Relaxed structures from a DFT study of cyclo[CH2CH2CH2CH2CH2] adsorbed on Al-terminated RuAl(100)

They can include metastable forms and reference structures, such as a clean host or a free molecule. Learned potentials proposed many of the starting structures, and made any amorphous part.

A slab (Al48C5H10Ru36), relaxed in rev-vdW-DF2 with the first 48 atoms held:
99
Lattice="10.7907 0 0 -4.1503 9.9606 0 0 0 27.5" pbc="T T F"
Al 0 0 6
Al 4.15 0.83 6
Al 8.3 1.66 6
Al 1.66 2.49 6
Al 5.81 3.32 6
Al -0.83 4.15 6
Al 3.32 4.98 6
Al 7.471 5.81 6
Al 0.83 6.64 6
Al 4.98 7.471 6
Al -1.66 8.3 6
Al 2.49 9.131 6
Ru 2.075 0.415 7.496
Ru 6.225 1.245 7.496
Ru -0.415 2.075 7.496
Ru 3.735 2.905 7.496
Ru 7.886 3.735 7.496
Ru 1.245 4.565 7.496
Ru 5.395 5.395 7.496
Ru -1.245 6.225 7.496
Ru 2.905 7.056 7.496
Ru 7.055 7.886 7.496
Ru 0.415 8.716 7.496
Ru 4.565 9.546 7.496
Al 0 0 8.993
Al 4.15 0.83 8.993
Al 8.3 1.66 8.993
Al 1.66 2.49 8.993
Al 5.81 3.32 8.993
Al -0.83 4.15 8.993
Al 3.32 4.98 8.993
Al 7.471 5.81 8.993
Al 0.83 6.64 8.993
Al 4.98 7.471 8.993
Al -1.66 8.3 8.993
Al 2.49 9.131 8.993
Ru 2.075 0.415 10.489
Ru 6.225 1.245 10.489
Ru -0.415 2.075 10.489
Ru 3.735 2.905 10.489
Ru 7.886 3.735 10.489
Ru 1.245 4.565 10.489
Ru 5.395 5.395 10.489
Ru -1.245 6.225 10.489
Ru 2.905 7.056 10.489
Ru 7.055 7.886 10.489
Ru 0.415 8.716 10.489
Ru 4.565 9.546 10.489
Al 0.001 0 11.968
Al 4.15 0.83 11.967
Al 8.301 1.66 11.967
Al 1.66 2.49 11.968
Al 5.81 3.321 11.967
Al -0.83 4.15 11.968
Al 3.32 4.98 11.968
Al 7.471 5.81 11.968
Al 0.83 6.64 11.968
Al 4.981 7.47 11.968
Al -1.66 8.3 11.968
Al 2.49 9.13 11.967
Ru 2.075 0.415 13.533
Ru 6.226 1.245 13.53
Ru -0.414 2.075 13.532
Ru 3.734 2.906 13.532
Ru 7.886 3.736 13.532
Ru 1.244 4.566 13.534
Ru 5.395 5.396 13.533
Ru -1.245 6.225 13.533
Ru 2.905 7.055 13.532
Ru 7.056 7.885 13.534
Ru 0.415 8.715 13.532
Ru 4.567 9.544 13.532
Al 0 0 14.795
Al 4.151 0.831 14.788
Al 8.299 1.659 14.789
Al 1.661 2.49 14.795
Al 5.811 3.319 14.788
Al -0.832 4.149 14.795
Al 3.321 4.979 14.795
Al 7.47 5.809 14.795
Al 0.83 6.642 14.795
Al 4.98 7.47 14.795
Al -1.659 8.301 14.795
Al 2.491 9.132 14.789
H 4.445 0.818 17.316
H 5.917 3.073 17.308
H 2.361 9.628 17.546
H 7.815 1.658 17.554
C 6.267 0.317 18.405
C 4.795 0.771 18.369
C 7.115 1.619 18.408
C 6.103 2.78 18.363
H 3.915 2.775 18.681
H 4.114 0.086 18.894
C 4.812 2.192 18.943
H 6.454 3.684 18.881
H 7.731 1.679 19.317
H 2.316 9.682 19.309
H 4.877 2.154 20.044

A slab (Al48C5H10Ru36), relaxed in rev-vdW-DF2 with the first 48 atoms held:
99
Lattice="10.7907 0 0 -4.1503 9.9606 0 0 0 27.5" pbc="T T F"
Al 0 0 6
Al 4.15 0.83 6
Al 8.3 1.66 6
Al 1.66 2.49 6
Al 5.81 3.32 6
Al -0.83 4.15 6
Al 3.32 4.98 6
Al 7.471 5.81 6
Al 0.83 6.64 6
Al 4.98 7.471 6
Al -1.66 8.3 6
Al 2.49 9.131 6
Ru 2.075 0.415 7.496
Ru 6.225 1.245 7.496
Ru -0.415 2.075 7.496
Ru 3.735 2.905 7.496
Ru 7.886 3.735 7.496
Ru 1.245 4.565 7.496
Ru 5.395 5.395 7.496
Ru -1.245 6.225 7.496
Ru 2.905 7.056 7.496
Ru 7.055 7.886 7.496
Ru 0.415 8.716 7.496
Ru 4.565 9.546 7.496
Al 0 0 8.993
Al 4.15 0.83 8.993
Al 8.3 1.66 8.993
Al 1.66 2.49 8.993
Al 5.81 3.32 8.993
Al -0.83 4.15 8.993
Al 3.32 4.98 8.993
Al 7.471 5.81 8.993
Al 0.83 6.64 8.993
Al 4.98 7.471 8.993
Al -1.66 8.3 8.993
Al 2.49 9.131 8.993
Ru 2.075 0.415 10.489
Ru 6.225 1.245 10.489
Ru -0.415 2.075 10.489
Ru 3.735 2.905 10.489
Ru 7.886 3.735 10.489
Ru 1.245 4.565 10.489
Ru 5.395 5.395 10.489
Ru -1.245 6.225 10.489
Ru 2.905 7.056 10.489
Ru 7.055 7.886 10.489
Ru 0.415 8.716 10.489
Ru 4.565 9.546 10.489
Al 0 0 11.968
Al 4.15 0.83 11.968
Al 8.3 1.66 11.967
Al 1.661 2.49 11.967
Al 5.81 3.321 11.968
Al -0.83 4.151 11.966
Al 3.32 4.981 11.968
Al 7.47 5.811 11.968
Al 0.83 6.641 11.968
Al 4.98 7.47 11.968
Al -1.66 8.301 11.968
Al 2.49 9.131 11.968
Ru 2.076 0.415 13.533
Ru 6.225 1.245 13.533
Ru -0.415 2.076 13.53
Ru 3.736 2.906 13.532
Ru 7.885 3.736 13.532
Ru 1.245 4.566 13.531
Ru 5.395 5.396 13.533
Ru -1.246 6.227 13.531
Ru 2.905 7.057 13.533
Ru 7.055 7.886 13.533
Ru 0.416 8.716 13.533
Ru 4.564 9.545 13.532
Al -0.001 0.002 14.791
Al 4.15 0.831 14.795
Al 8.302 1.661 14.79
Al 1.66 2.491 14.787
Al 5.811 3.321 14.795
Al -0.83 4.151 14.786
Al 3.318 4.98 14.795
Al 7.471 5.81 14.794
Al 0.83 6.639 14.794
Al 4.98 7.471 14.796
Al -1.66 8.301 14.795
Al 2.49 9.132 14.796
H 1.427 2.586 17.287
H -0.816 4.081 17.265
H -0.001 0.716 17.639
H 8.81 2.038 17.605
C -0.847 3.775 18.334
C 9.476 2.311 18.442
C 1.149 2.449 18.354
C -0.02 1.452 18.461
H 1.169 4.649 18.569
H -1.517 4.487 18.837
H 2.059 2.113 18.872
C 0.584 3.772 18.882
H 0.049 0.877 19.398
H 8.895 2.16 19.365
H 0.564 3.759 19.986

A slab (Al48C5H10Ru36), relaxed in rev-vdW-DF2 with the first 48 atoms held:
99
Lattice="10.7907 0 0 -4.1503 9.9606 0 0 0 27.5" pbc="T T F"
Al 0 0 6
Al 4.15 0.83 6
Al 8.3 1.66 6
Al 1.66 2.49 6
Al 5.81 3.32 6
Al -0.83 4.15 6
Al 3.32 4.98 6
Al 7.471 5.81 6
Al 0.83 6.64 6
Al 4.98 7.471 6
Al -1.66 8.3 6
Al 2.49 9.131 6
Ru 2.075 0.415 7.496
Ru 6.225 1.245 7.496
Ru -0.415 2.075 7.496
Ru 3.735 2.905 7.496
Ru 7.886 3.735 7.496
Ru 1.245 4.565 7.496
Ru 5.395 5.395 7.496
Ru -1.245 6.225 7.496
Ru 2.905 7.056 7.496
Ru 7.055 7.886 7.496
Ru 0.415 8.716 7.496
Ru 4.565 9.546 7.496
Al 0 0 8.993
Al 4.15 0.83 8.993
Al 8.3 1.66 8.993
Al 1.66 2.49 8.993
Al 5.81 3.32 8.993
Al -0.83 4.15 8.993
Al 3.32 4.98 8.993
Al 7.471 5.81 8.993
Al 0.83 6.64 8.993
Al 4.98 7.471 8.993
Al -1.66 8.3 8.993
Al 2.49 9.131 8.993
Ru 2.075 0.415 10.489
Ru 6.225 1.245 10.489
Ru -0.415 2.075 10.489
Ru 3.735 2.905 10.489
Ru 7.886 3.735 10.489
Ru 1.245 4.565 10.489
Ru 5.395 5.395 10.489
Ru -1.245 6.225 10.489
Ru 2.905 7.056 10.489
Ru 7.055 7.886 10.489
Ru 0.415 8.716 10.489
Ru 4.565 9.546 10.489
Al 0 -0.001 11.968
Al 4.15 0.83 11.967
Al 8.301 1.66 11.967
Al 1.659 2.49 11.968
Al 5.81 3.321 11.967
Al -0.83 4.15 11.968
Al 3.32 4.98 11.968
Al 7.47 5.81 11.968
Al 0.83 6.64 11.968
Al 4.981 7.47 11.968
Al -1.661 8.3 11.968
Al 2.49 9.13 11.966
Ru 2.074 0.415 13.532
Ru 6.225 1.245 13.53
Ru -0.415 2.075 13.533
Ru 3.733 2.906 13.531
Ru 7.886 3.735 13.532
Ru 1.244 4.565 13.534
Ru 5.395 5.396 13.532
Ru -1.245 6.225 13.533
Ru 2.905 7.054 13.532
Ru 7.056 7.885 13.534
Ru 0.414 8.715 13.531
Ru 4.566 9.545 13.532
Al 10.789 0 14.795
Al 4.151 0.83 14.788
Al 8.299 1.659 14.788
Al 1.66 2.49 14.795
Al 5.81 3.318 14.789
Al -0.831 4.149 14.795
Al 3.32 4.981 14.795
Al 7.47 5.808 14.796
Al 0.83 6.642 14.794
Al 4.979 7.471 14.795
Al -1.658 8.301 14.795
Al 2.49 9.131 14.787
H 7.913 1.575 17.328
H 2.341 9.251 17.306
H 4.592 0.7 17.476
H 5.836 2.727 17.562
C 5.251 0.743 18.362
C 7.557 1.621 18.379
C 6.08 2.056 18.405
C 2.128 9.555 18.353
H 4.309 9.591 18.713
H 8.226 2.316 18.908
H 1.776 8.651 18.872
C 7.551 0.202 18.956
H 4.591 0.669 19.239
H 5.863 2.621 19.324
H 7.464 0.242 20.056

A slab (Al48C5H10Ru36), relaxed in rev-vdW-DF2 with the first 48 atoms held:
99
Lattice="10.7907 0 0 -4.1503 9.9606 0 0 0 27.5" pbc="T T F"
Al 0 0 6
Al 4.15 0.83 6
Al 8.3 1.66 6
Al 1.66 2.49 6
Al 5.81 3.32 6
Al -0.83 4.15 6
Al 3.32 4.98 6
Al 7.471 5.81 6
Al 0.83 6.64 6
Al 4.98 7.471 6
Al -1.66 8.3 6
Al 2.49 9.131 6
Ru 2.075 0.415 7.496
Ru 6.225 1.245 7.496
Ru -0.415 2.075 7.496
Ru 3.735 2.905 7.496
Ru 7.886 3.735 7.496
Ru 1.245 4.565 7.496
Ru 5.395 5.395 7.496
Ru -1.245 6.225 7.496
Ru 2.905 7.056 7.496
Ru 7.055 7.886 7.496
Ru 0.415 8.716 7.496
Ru 4.565 9.546 7.496
Al 0 0 8.993
Al 4.15 0.83 8.993
Al 8.3 1.66 8.993
Al 1.66 2.49 8.993
Al 5.81 3.32 8.993
Al -0.83 4.15 8.993
Al 3.32 4.98 8.993
Al 7.471 5.81 8.993
Al 0.83 6.64 8.993
Al 4.98 7.471 8.993
Al -1.66 8.3 8.993
Al 2.49 9.131 8.993
Ru 2.075 0.415 10.489
Ru 6.225 1.245 10.489
Ru -0.415 2.075 10.489
Ru 3.735 2.905 10.489
Ru 7.886 3.735 10.489
Ru 1.245 4.565 10.489
Ru 5.395 5.395 10.489
Ru -1.245 6.225 10.489
Ru 2.905 7.056 10.489
Ru 7.055 7.886 10.489
Ru 0.415 8.716 10.489
Ru 4.565 9.546 10.489
Al 0 0 11.967
Al 4.15 0.83 11.968
Al 8.3 1.66 11.967
Al 1.661 2.49 11.967
Al 5.81 3.32 11.968
Al -0.83 4.151 11.967
Al 3.32 4.98 11.969
Al 7.47 5.81 11.968
Al 0.83 6.64 11.968
Al 4.98 7.47 11.968
Al -1.66 8.3 11.968
Al 2.49 9.13 11.968
Ru 2.076 0.414 13.532
Ru 6.225 1.244 13.532
Ru -0.415 2.075 13.529
Ru 3.736 2.905 13.534
Ru 7.885 3.735 13.533
Ru 1.245 4.565 13.534
Ru 5.395 5.396 13.533
Ru -1.246 6.226 13.532
Ru 2.905 7.056 13.533
Ru 7.055 7.885 13.532
Ru 0.415 8.715 13.533
Ru 4.564 9.545 13.532
Al 0 0.001 14.791
Al 4.15 0.83 14.794
Al 8.301 1.66 14.79
Al 1.658 2.49 14.788
Al 5.811 3.32 14.795
Al -0.83 4.149 14.788
Al 3.32 4.979 14.794
Al 7.471 5.81 14.794
Al 0.829 6.639 14.794
Al 4.98 7.471 14.796
Al -1.66 8.301 14.795
Al 2.49 9.131 14.796
H 1.485 2.302 17.286
H -1.004 4.12 17.307
H 9.494 1.835 17.506
H 1.253 4.679 17.856
C -0.718 3.779 18.323
C 1.379 2.535 18.369
C 9.771 2.266 18.485
C 0.804 3.945 18.544
H 0.398 0.575 18.667
H 2.374 2.404 18.819
C 0.298 1.63 18.967
H -1.302 4.401 19.016
H 8.933 2.072 19.168
H 1.002 4.296 19.57
H 0.36 1.668 20.068

A slab (Al48C5H10Ru36), relaxed in rev-vdW-DF2 with the first 48 atoms held:
99
Lattice="10.7907 0 0 -4.1503 9.9606 0 0 0 27.5" pbc="T T F"
Al 0 0 6
Al 4.15 0.83 6
Al 8.3 1.66 6
Al 1.66 2.49 6
Al 5.81 3.32 6
Al -0.83 4.15 6
Al 3.32 4.98 6
Al 7.471 5.81 6
Al 0.83 6.64 6
Al 4.98 7.471 6
Al -1.66 8.3 6
Al 2.49 9.131 6
Ru 2.075 0.415 7.496
Ru 6.225 1.245 7.496
Ru -0.415 2.075 7.496
Ru 3.735 2.905 7.496
Ru 7.886 3.735 7.496
Ru 1.245 4.565 7.496
Ru 5.395 5.395 7.496
Ru -1.245 6.225 7.496
Ru 2.905 7.056 7.496
Ru 7.055 7.886 7.496
Ru 0.415 8.716 7.496
Ru 4.565 9.546 7.496
Al 0 0 8.993
Al 4.15 0.83 8.993
Al 8.3 1.66 8.993
Al 1.66 2.49 8.993
Al 5.81 3.32 8.993
Al -0.83 4.15 8.993
Al 3.32 4.98 8.993
Al 7.471 5.81 8.993
Al 0.83 6.64 8.993
Al 4.98 7.471 8.993
Al -1.66 8.3 8.993
Al 2.49 9.131 8.993
Ru 2.075 0.415 10.489
Ru 6.225 1.245 10.489
Ru -0.415 2.075 10.489
Ru 3.735 2.905 10.489
Ru 7.886 3.735 10.489
Ru 1.245 4.565 10.489
Ru 5.395 5.395 10.489
Ru -1.245 6.225 10.489
Ru 2.905 7.056 10.489
Ru 7.055 7.886 10.489
Ru 0.415 8.716 10.489
Ru 4.565 9.546 10.489
Al 0 0 11.968
Al 4.15 0.83 11.968
Al 8.3 1.66 11.968
Al 1.66 2.49 11.968
Al 5.81 3.32 11.968
Al -0.83 4.15 11.967
Al 3.32 4.98 11.968
Al 7.47 5.81 11.967
Al 0.83 6.64 11.967
Al 4.98 7.471 11.968
Al -1.66 8.301 11.967
Al 2.49 9.131 11.968
Ru 2.075 0.416 13.532
Ru 6.225 1.245 13.533
Ru -0.415 2.075 13.533
Ru 3.736 2.905 13.534
Ru 7.885 3.735 13.532
Ru 1.247 4.564 13.532
Ru 5.395 5.395 13.532
Ru -1.245 6.225 13.53
Ru 2.906 7.056 13.533
Ru 7.054 7.886 13.532
Ru 0.415 8.716 13.532
Ru 4.564 9.546 13.534
Al 4.15 0.829 14.795
Al 8.3 1.662 14.796
Al 1.66 2.49 14.795
Al 5.811 3.321 14.795
Al -0.83 4.152 14.789
Al 3.321 4.981 14.795
Al 7.471 5.811 14.787
Al 0.829 6.64 14.789
Al 4.981 7.471 14.795
Al -1.661 8.3 14.787
Al 2.488 9.13 14.796
Al -4.15 9.96 14.795
H 7.673 5.853 17.294
H -1.626 8.097 17.293
H -1.069 4.677 17.566
H 0.248 6.659 17.561
C -1.317 5.34 18.413
C 8.008 5.809 18.353
C -0.456 6.633 18.411
C -1.455 7.804 18.352
H 7.144 7.824 18.64
H 7.311 5.134 18.871
C -2.76 7.234 18.918
H -1.1 8.707 18.87
H -1.137 4.755 19.328
H 0.157 6.694 19.323
H -2.71 7.201 20.02
